Relaxed structures from a DFT study of AlMe2(OiPr) adsorbed on Si(100)-(2×1), with one H on each dimer atom

They can include metastable forms and reference structures, such as a clean host or a free molecule. Learned potentials proposed many of the starting structures, and made any amorphous part.

A slab (AlC5H37OSi56), relaxed in r2SCAN+rVV10 with the first 32 atoms held:
100
Lattice="10.8715 0 0 0 10.8715 0 0 0 34" pbc="T T F"
H 0.806 0.806 5.006
H 6.239 0.804 5
H 1.912 1.912 5.006
H 7.35 1.914 5
H 3.524 3.524 5.006
H 8.957 3.522 5
H 4.63 4.63 5.006
H 10.068 4.632 5
H 0.804 6.239 5
H 6.242 6.242 5.006
H 7.348 7.348 5.006
H 1.914 7.35 5
H 3.522 8.957 5
H 8.959 8.959 5.006
H 4.632 10.068 5
H 10.066 10.066 5.006
Si 0 0 5.928
Si 5.436 0 5.928
Si 2.718 2.718 5.928
Si 8.154 2.718 5.928
Si 0 5.436 5.928
Si 5.436 5.436 5.928
Si 2.718 8.154 5.928
Si 8.154 8.154 5.928
Si 4.077 1.359 7.287
Si 9.513 1.359 7.287
Si 1.359 4.077 7.287
Si 6.795 4.077 7.287
Si 4.077 6.795 7.287
Si 9.513 6.795 7.287
Si 1.359 9.513 7.287
Si 6.795 9.513 7.287
Si 8.132 0.022 8.644
Si 5.458 2.696 8.644
Si 10.849 2.743 8.643
Si 8.178 5.413 8.643
Si 2.693 5.46 8.644
Si 0.024 8.13 8.644
Si 5.412 8.177 8.643
Si 2.741 10.849 8.643
Si 1.359 1.36 9.917
Si 4.074 4.078 9.919
Si 6.796 6.797 9.915
Si 9.514 9.511 9.918
Si 6.795 1.359 10.082
Si 9.517 4.081 10.084
Si 1.358 6.793 10.088
Si 4.074 9.511 10.083
Si 2.717 2.718 11.237
Si 5.436 5.439 11.229
Si 8.155 8.152 11.235
Si 0.002 10.87 11.231
Si 8.158 2.72 11.477
Si 10.869 5.441 11.495
Si 2.712 8.156 11.488
Si 5.434 10.868 11.48
Si 9.59 1.284 12.716
Si 3.999 1.427 12.722
Si 1.424 3.992 12.736
Si 6.726 4.158 12.713
Si 4.16 6.73 12.725
Si 9.432 6.876 12.739
Si 6.868 9.435 12.72
Si 1.28 9.592 12.731
Si 4.954 3.205 13.931
Si 3.256 4.903 13.898
Si 7.641 5.94 13.95
Si 5.948 7.649 13.949
Si 10.352 8.678 13.948
Si 8.65 10.376 13.935
Si 2.216 0.502 13.953
Si 0.506 2.195 13.951
H 10.836 5.583 15.222
H 2.598 0.13 15.345
H 0.114 2.551 15.344
H 5.328 2.848 15.329
H 2.935 5.248 15.331
H 7.995 5.55 15.343
H 5.576 8.031 15.341
H 10.717 8.334 15.349
H 8.272 10.758 15.328
H 2.623 8.155 15.47
C 0.083 5.558 16.311
C 2.59 7.916 16.539
H 2.444 2.949 16.597
H 10.716 4.542 16.637
H 10.18 6.218 16.715
Al 1.867 6.136 16.871
H 3.605 8.02 16.931
H 1.976 8.691 17.008
H 3.985 2.944 17.471
C 2.904 2.842 17.584
H 2.683 1.837 17.951
O 2.687 5.194 18.035
C 2.382 3.908 18.537
H 1.29 3.791 18.622
C 2.991 3.768 19.921
H 4.076 3.871 19.859
H 2.756 2.795 20.357
H 2.611 4.547 20.582

A slab (AlC5H37OSi56), relaxed in r2SCAN+rVV10 with the first 32 atoms held:
100
Lattice="10.8715 0 0 0 10.8715 0 0 0 34" pbc="T T F"
H 0.806 0.806 5.006
H 6.239 0.804 5
H 1.912 1.912 5.006
H 7.35 1.914 5
H 3.524 3.524 5.006
H 8.957 3.522 5
H 4.63 4.63 5.006
H 10.068 4.632 5
H 0.804 6.239 5
H 6.242 6.242 5.006
H 7.348 7.348 5.006
H 1.914 7.35 5
H 3.522 8.957 5
H 8.959 8.959 5.006
H 4.632 10.068 5
H 10.066 10.066 5.006
Si 0 0 5.928
Si 5.436 0 5.928
Si 2.718 2.718 5.928
Si 8.154 2.718 5.928
Si 0 5.436 5.928
Si 5.436 5.436 5.928
Si 2.718 8.154 5.928
Si 8.154 8.154 5.928
Si 4.077 1.359 7.287
Si 9.513 1.359 7.287
Si 1.359 4.077 7.287
Si 6.795 4.077 7.287
Si 4.077 6.795 7.287
Si 9.513 6.795 7.287
Si 1.359 9.513 7.287
Si 6.795 9.513 7.287
Si 8.132 0.024 8.644
Si 5.459 2.697 8.643
Si 10.849 2.74 8.643
Si 8.176 5.413 8.644
Si 2.696 5.46 8.645
Si 0.025 8.13 8.644
Si 5.412 8.176 8.643
Si 2.742 10.846 8.643
Si 1.359 1.355 9.915
Si 4.078 4.079 9.92
Si 6.793 6.795 9.918
Si 9.517 9.514 9.917
Si 6.795 1.362 10.083
Si 9.513 4.077 10.083
Si 1.361 6.796 10.087
Si 4.074 9.508 10.085
Si 2.718 2.713 11.226
Si 5.437 5.437 11.241
Si 8.157 8.153 11.227
Si 0.006 10.869 11.238
Si 5.432 0.001 11.477
Si 8.156 2.719 11.485
Si 0.001 5.436 11.483
Si 2.715 8.155 11.497
Si 9.591 1.283 12.723
Si 3.999 1.431 12.72
Si 1.435 3.994 12.714
Si 6.721 4.152 12.73
Si 4.142 6.709 12.74
Si 9.439 6.875 12.722
Si 6.877 9.449 12.711
Si 1.281 9.589 12.743
Si 0.507 2.213 13.943
Si 4.933 3.212 13.94
Si 3.223 4.902 13.946
Si 7.662 5.938 13.949
Si 5.963 7.642 13.905
Si 8.661 10.368 13.942
Si 2.213 0.513 13.952
Si 10.356 8.662 13.953
H 2.688 8.002 15.235
H 2.601 0.159 15.348
H 0.129 2.599 15.335
H 5.311 2.833 15.331
H 2.827 5.24 15.341
H 8.036 5.581 15.348
H 5.618 8.091 15.306
H 8.283 10.749 15.332
H 10.706 8.283 15.35
H 5.337 10.779 16.063
H 5.383 5.307 16.273
C 2.702 7.971 16.331
H 1.984 7.199 16.623
H 2.309 8.931 16.677
Al 4.49 7.603 17.042
C 5.616 0.201 17.08
H 6.699 0.095 17.181
H 5.355 1.253 17.215
C 5.271 5.826 17.23
H 6.26 5.873 17.693
H 4.645 5.18 17.854
O 5.271 8.846 17.91
H 3.827 10.322 17.98
C 4.915 10.199 18.107
C 5.283 10.599 19.526
H 5.009 0.765 19.726
H 6.359 10.486 19.673
H 4.772 9.959 20.246

A slab (AlC5H37OSi56), relaxed in r2SCAN+rVV10 with the first 32 atoms held:
100
Lattice="10.8715 0 0 0 10.8715 0 0 0 34" pbc="T T F"
H 0.806 0.806 5.006
H 6.239 0.804 5
H 1.912 1.912 5.006
H 7.35 1.914 5
H 3.524 3.524 5.006
H 8.957 3.522 5
H 4.63 4.63 5.006
H 10.068 4.632 5
H 0.804 6.239 5
H 6.242 6.242 5.006
H 7.348 7.348 5.006
H 1.914 7.35 5
H 3.522 8.957 5
H 8.959 8.959 5.006
H 4.632 10.068 5
H 10.066 10.066 5.006
Si 0 0 5.928
Si 5.436 0 5.928
Si 2.718 2.718 5.928
Si 8.154 2.718 5.928
Si 0 5.436 5.928
Si 5.436 5.436 5.928
Si 2.718 8.154 5.928
Si 8.154 8.154 5.928
Si 4.077 1.359 7.287
Si 9.513 1.359 7.287
Si 1.359 4.077 7.287
Si 6.795 4.077 7.287
Si 4.077 6.795 7.287
Si 9.513 6.795 7.287
Si 1.359 9.513 7.287
Si 6.795 9.513 7.287
Si 8.128 0.024 8.643
Si 5.459 2.693 8.643
Si 10.851 2.741 8.644
Si 8.178 5.413 8.644
Si 2.695 5.458 8.644
Si 0.023 8.131 8.643
Si 5.413 8.178 8.644
Si 2.743 10.849 8.645
Si 1.361 1.36 9.92
Si 4.078 4.074 9.917
Si 6.797 6.798 9.918
Si 9.509 9.512 9.915
Si 6.791 1.356 10.085
Si 9.515 4.077 10.083
Si 1.36 6.795 10.082
Si 4.079 9.514 10.087
Si 10.867 0 11.226
Si 2.721 2.718 11.239
Si 5.436 5.438 11.228
Si 8.152 8.159 11.238
Si 8.156 2.713 11.477
Si 0.002 5.438 11.485
Si 2.719 8.153 11.483
Si 5.438 10.867 11.496
Si 9.586 1.281 12.721
Si 3.992 1.423 12.738
Si 1.436 4.003 12.727
Si 6.732 4.158 12.712
Si 4.157 6.719 12.723
Si 9.438 6.873 12.723
Si 6.872 9.434 12.744
Si 1.277 9.588 12.714
Si 2.186 0.504 13.944
Si 0.498 2.215 13.937
Si 4.926 3.241 13.906
Si 3.221 4.941 13.95
Si 7.652 5.941 13.942
Si 10.367 8.661 13.944
Si 5.946 7.636 13.952
Si 8.667 10.367 13.953
H 5.282 10.821 15.216
H 2.522 0.113 15.34
H 0.126 2.594 15.329
H 5.373 2.893 15.307
H 2.862 5.312 15.348
H 8.032 5.563 15.333
H 10.753 8.283 15.335
H 8.313 10.757 15.349
H 5.567 7.982 15.351
H 8.109 2.742 16.021
H 2.607 2.635 16.343
C 5.244 10.823 16.312
H 4.451 10.123 16.591
H 6.191 10.4 16.659
Al 4.921 1.74 17.045
C 8.41 2.929 17.056
H 9.467 2.673 17.156
C 3.163 2.546 17.281
H 8.289 3.995 17.26
H 3.237 3.546 17.714
H 7.682 1.052 17.78
H 2.536 1.944 17.949
O 6.202 2.492 17.882
C 7.558 2.121 18.021
C 7.983 2.341 19.463
H 9.024 2.049 19.613
H 7.874 3.396 19.724
H 7.357 1.756 20.138

A slab (AlC5H37OSi56), relaxed in r2SCAN+rVV10 with the first 32 atoms held:
100
Lattice="10.8715 0 0 0 10.8715 0 0 0 34" pbc="T T F"
H 0.806 0.806 5.006
H 6.239 0.804 5
H 1.912 1.912 5.006
H 7.35 1.914 5
H 3.524 3.524 5.006
H 8.957 3.522 5
H 4.63 4.63 5.006
H 10.068 4.632 5
H 0.804 6.239 5
H 6.242 6.242 5.006
H 7.348 7.348 5.006
H 1.914 7.35 5
H 3.522 8.957 5
H 8.959 8.959 5.006
H 4.632 10.068 5
H 10.066 10.066 5.006
Si 0 0 5.928
Si 5.436 0 5.928
Si 2.718 2.718 5.928
Si 8.154 2.718 5.928
Si 0 5.436 5.928
Si 5.436 5.436 5.928
Si 2.718 8.154 5.928
Si 8.154 8.154 5.928
Si 4.077 1.359 7.287
Si 9.513 1.359 7.287
Si 1.359 4.077 7.287
Si 6.795 4.077 7.287
Si 4.077 6.795 7.287
Si 9.513 6.795 7.287
Si 1.359 9.513 7.287
Si 6.795 9.513 7.287
Si 8.131 0.025 8.643
Si 5.461 2.695 8.643
Si 10.848 2.74 8.645
Si 8.177 5.411 8.644
Si 2.696 5.459 8.642
Si 0.024 8.131 8.643
Si 5.413 8.176 8.645
Si 2.74 10.85 8.644
Si 1.358 1.36 9.92
Si 4.078 4.076 9.916
Si 6.795 6.792 9.918
Si 9.516 9.517 9.915
Si 6.799 1.362 10.085
Si 9.51 4.073 10.087
Si 1.359 6.793 10.081
Si 4.078 9.514 10.084
Si -0.001 0.002 11.239
Si 2.719 2.72 11.232
Si 5.435 5.432 11.236
Si 8.155 8.157 11.225
Si 5.439 0.006 11.48
Si 8.159 2.712 11.498
Si 0.004 5.429 11.482
Si 2.716 8.154 11.48
Si 9.595 1.277 12.746
Si 4.003 1.438 12.721
Si 1.437 3.999 12.728
Si 6.708 4.139 12.736
Si 4.146 6.718 12.72
Si 9.45 6.878 12.712
Si 6.877 9.444 12.715
Si 1.283 9.585 12.724
Si 2.223 0.498 13.939
Si 7.626 5.972 13.884
Si 5.926 7.669 13.929
Si 10.368 8.657 13.949
Si 0.527 2.203 13.95
Si 4.909 3.23 13.956
Si 3.217 4.938 13.952
Si 8.662 10.354 13.954
H 8.409 2.73 15.134
H 2.605 0.121 15.332
H 2.842 5.319 15.346
H 8.01 5.666 15.309
H 5.568 8.032 15.329
H 10.747 8.268 15.339
H 8.271 10.704 15.349
H 0.189 2.581 15.351
H 5.255 2.85 15.355
H 0.022 5.319 15.905
C 8.258 2.787 16.219
H 7.236 2.459 16.417
H 5.807 5.393 16.602
H 8.931 2.041 16.654
Al 8.664 4.576 16.905
C 10.486 5.271 16.922
H 10.543 6.276 17.346
H 0.295 4.63 17.493
C 6.084 5.479 17.672
H 6.094 7.635 17.662
O 7.489 5.438 17.796
H 5.796 3.364 18.044
H 4.511 6.925 18.039
C 5.589 6.821 18.183
H 4.35 4.349 18.311
C 5.437 4.323 18.42
H 5.81 6.911 19.249
H 5.682 4.388 19.482

The free adsorbate (AlC5H13O), relaxed in r2SCAN+rVV10:
20
AlC5H13O
Al -0.364 1.224 -0.677
C -2.106 0.654 -1.34
H -2.9 1.331 -1.012
H -2.383 -0.353 -1.02
H -2.132 0.667 -2.434
C 0.459 2.928 -1.11
H -0.13 3.764 -0.722
H 0.528 3.082 -2.19
H 1.465 3.014 -0.695
C 0.863 -1.192 2.255
C 0.255 -1.09 0.867
C 0.816 -2.142 -0.076
O 0.52 0.201 0.35
H 0.663 -2.168 2.699
H 0.454 -0.421 2.908
H 1.944 -1.05 2.195
H -0.833 -1.24 0.949
H 0.351 -2.062 -1.061
H 1.892 -1.998 -0.191
H 0.638 -3.149 0.306
